Relaxed surfaces of V3Si2O8 (P21/c)

Miller indices refer to the conventional cell with roughly a = 5.9 Å, b = 4.8 Å, c = 10.2 Å, beta = 91.0°. A slab's termination, or an adsorbate's site, needn't be the most stable one. Unless it was free, the lattice is the bulk crystal's, which may come from another functional.

A (100) slab (32 O, 8 Si and 12 V atoms, net moment 28 μB), relaxed in r2SCAN:
52
Lattice="4.7664 0 0 0 10.2189 0 0 0 25.6657" pbc="T T F"
O 3.36 1.994 7.326
O 3.789 7.103 7.326
Si 2.669 1.04 8.422
Si 4.481 6.15 8.422
O 1.059 1.127 8.535
V 4.65 2.777 8.481
O 3.928 4.609 8.508
O 1.324 6.237 8.535
V 2.499 7.887 8.481
O 3.222 9.718 8.508
O 3.49 1.66 9.786
O 3.66 6.769 9.786
V 2.4 5.105 9.909
V 4.75 10.214 9.909
O 1.123 3.42 10.059
O 1.26 8.529 10.059
O 1.474 0.512 11.272
O 3.479 4.007 11.259
O 0.909 5.621 11.272
O 3.67 9.116 11.259
V 2.375 2.306 11.438
Si 0.319 4.102 11.364
V 0.008 7.415 11.438
Si 2.064 9.212 11.364
O 0.954 3.201 12.568
O 1.429 8.31 12.568
O 3.337 1.688 13.098
O 3.812 6.797 13.098
V 4.758 2.583 14.227
V 2.391 7.692 14.227
Si 2.702 0.786 14.301
Si 4.447 5.896 14.301
O 1.096 0.882 14.407
O 3.858 4.377 14.393
O 1.287 5.991 14.407
O 3.292 9.486 14.393
O 3.506 1.469 15.607
O 3.644 6.578 15.607
V 2.367 4.893 15.757
V 0.016 10.003 15.757
O 1.106 3.229 15.88
O 1.277 8.338 15.88
O 3.443 3.761 17.13
O 3.707 8.871 17.13
O 1.544 0.28 17.158
V 2.267 2.111 17.184
Si 0.286 3.848 17.244
O 0.839 5.389 17.158
V 0.116 7.221 17.184
Si 2.098 8.958 17.244
O 0.977 2.895 18.339
O 1.406 8.004 18.339

A (10-1) slab (48 O, 12 Si and 18 V atoms, net moment 42 μB), relaxed in r2SCAN:
78
Lattice="4.7664 0 0 0 11.9545 0 0 0 29.8901" pbc="T T F"
O 3.797 4.787 7.248
O 3.812 7.523 7.468
Si 4.471 6.102 7.886
O 1.323 6.111 8.05
O 1.315 2.824 8.104
V 2.473 4.484 8.585
V 2.501 7.56 8.818
V 2.461 1.398 9.012
O 3.582 2.967 9.346
O 3.669 5.994 9.42
Si 0.424 2.954 9.47
O 3.352 11.765 9.731
O 3.258 9.089 9.772
O 1.019 4.317 10.117
O 0.913 1.572 10.226
Si 2.669 10.462 10.422
O 1.256 7.378 10.525
O 1.067 10.518 10.479
V 4.763 5.742 11.166
V 4.756 8.914 11.222
V 4.729 0.17 11.27
O 3.665 7.318 11.887
O 3.47 10.458 11.891
Si 2.06 7.335 12
O 3.78 1.678 12.247
O 3.81 4.416 12.323
O 1.415 5.971 12.608
O 1.456 8.712 12.649
Si 4.413 3.023 12.923
O 1.255 3.031 13.041
O 1.065 11.827 12.988
V 2.335 1.434 13.687
V 2.355 4.618 13.746
V 2.336 10.202 13.655
O 3.423 11.784 14.339
O 3.602 2.961 14.392
Si 0.264 11.795 14.465
O 3.258 6.122 14.768
O 3.286 8.858 14.82
O 0.875 1.203 15.123
O 0.903 10.422 15.07
Si 2.648 7.485 15.425
O 1.219 4.364 15.498
O 1.04 7.496 15.551
V 4.739 2.707 16.144
V 4.719 5.891 16.203
V 4.719 9.078 16.236
O 3.638 4.294 16.849
O 3.449 7.453 16.902
Si 2.03 4.302 16.967
O 3.84 10.568 17.241
O 3.798 1.354 17.282
O 1.426 2.909 17.567
O 1.396 5.647 17.643
Si 4.444 11.945 17.89
O 1.282 0.007 18.003
O 1.087 8.821 17.999
V 2.346 7.156 18.62
V 2.38 1.583 18.724
V 2.373 10.366 18.668
O 3.45 8.761 19.411
O 3.639 11.902 19.365
Si 0.286 8.818 19.468
O 3.296 5.754 19.664
O 3.402 3.008 19.773
O 0.874 10.191 20.118
O 0.968 7.515 20.16
Si 2.807 4.371 20.42
O 1.285 1.331 20.471
O 1.199 4.358 20.544
V 0.078 5.927 20.878
V 0.118 11.72 21.072
V 0.09 2.841 21.305
O 3.706 1.214 21.84
O 3.698 4.501 21.787
Si 2.088 1.223 22.005
O 1.428 11.756 22.422
O 1.413 2.538 22.642

A (10-2) slab (48 O, 12 Si and 18 V atoms, net moment 42 μB), relaxed in r2SCAN:
78
Lattice="4.7664 0 0 0 15.7904 0 0 0 24.6963" pbc="T T F"
O 3.72 4.12 7.272
O 3.43 12.016 7.272
O 1.237 2.071 7.455
O 1.146 9.966 7.455
V 2.385 0.41 7.801
V 4.765 8.305 7.801
O 3.822 6.654 8.218
O 3.328 14.55 8.218
Si 4.421 5.129 8.3
Si 2.729 13.024 8.3
O 1.267 5.146 8.402
O 1.116 13.041 8.402
V 2.393 3.45 8.474
V 4.757 11.345 8.474
O 3.511 1.76 8.682
O 3.638 9.655 8.682
Si 0.351 1.722 8.788
Si 2.032 9.618 8.788
O 0.875 0.174 9.036
O 1.508 8.07 9.036
V 2.381 6.406 9.643
V 0.002 14.302 9.643
O 3.635 4.656 9.724
O 3.515 12.551 9.724
O 0.956 2.799 9.847
O 1.427 10.694 9.847
O 3.338 7.563 11.053
O 3.812 15.459 11.053
O 1.265 5.65 11.211
O 1.118 13.546 11.211
V 4.764 3.883 11.295
V 2.386 11.778 11.295
O 3.84 2.258 11.972
O 3.31 10.153 11.972
Si 4.453 0.751 12.092
Si 2.696 8.646 12.092
O 1.294 0.711 12.208
O 1.09 8.606 12.208
V 0 6.899 12.348
V 2.383 14.794 12.348
O 3.677 5.192 12.488
O 3.473 13.087 12.488
Si 2.07 5.152 12.604
Si 0.313 13.047 12.604
O 1.457 3.645 12.725
O 0.926 11.541 12.725
V 2.381 2.02 13.401
V 0.002 9.916 13.401
O 3.649 0.253 13.486
O 3.501 8.148 13.486
O 1.429 6.235 13.644
O 0.954 14.13 13.644
O 3.339 3.104 14.849
O 3.81 10.999 14.849
O 1.251 1.247 14.972
O 1.132 9.142 14.972
V 2.386 7.392 15.054
V 4.764 15.287 15.054
O 3.258 5.729 15.66
O 3.891 13.624 15.66
Si 2.735 4.181 15.908
Si 4.415 12.076 15.908
O 1.128 4.143 16.014
O 1.255 12.038 16.014
V 0.01 2.453 16.222
V 2.373 10.348 16.222
O 3.651 0.757 16.294
O 3.499 8.652 16.294
Si 2.037 0.774 16.397
Si 0.346 8.67 16.397
O 0.944 7.144 16.478
O 1.439 15.039 16.478
V 0.001 5.493 16.895
V 2.382 13.388 16.895
O 3.62 3.832 17.241
O 3.529 11.727 17.241
O 1.337 1.783 17.424
O 1.047 9.678 17.424
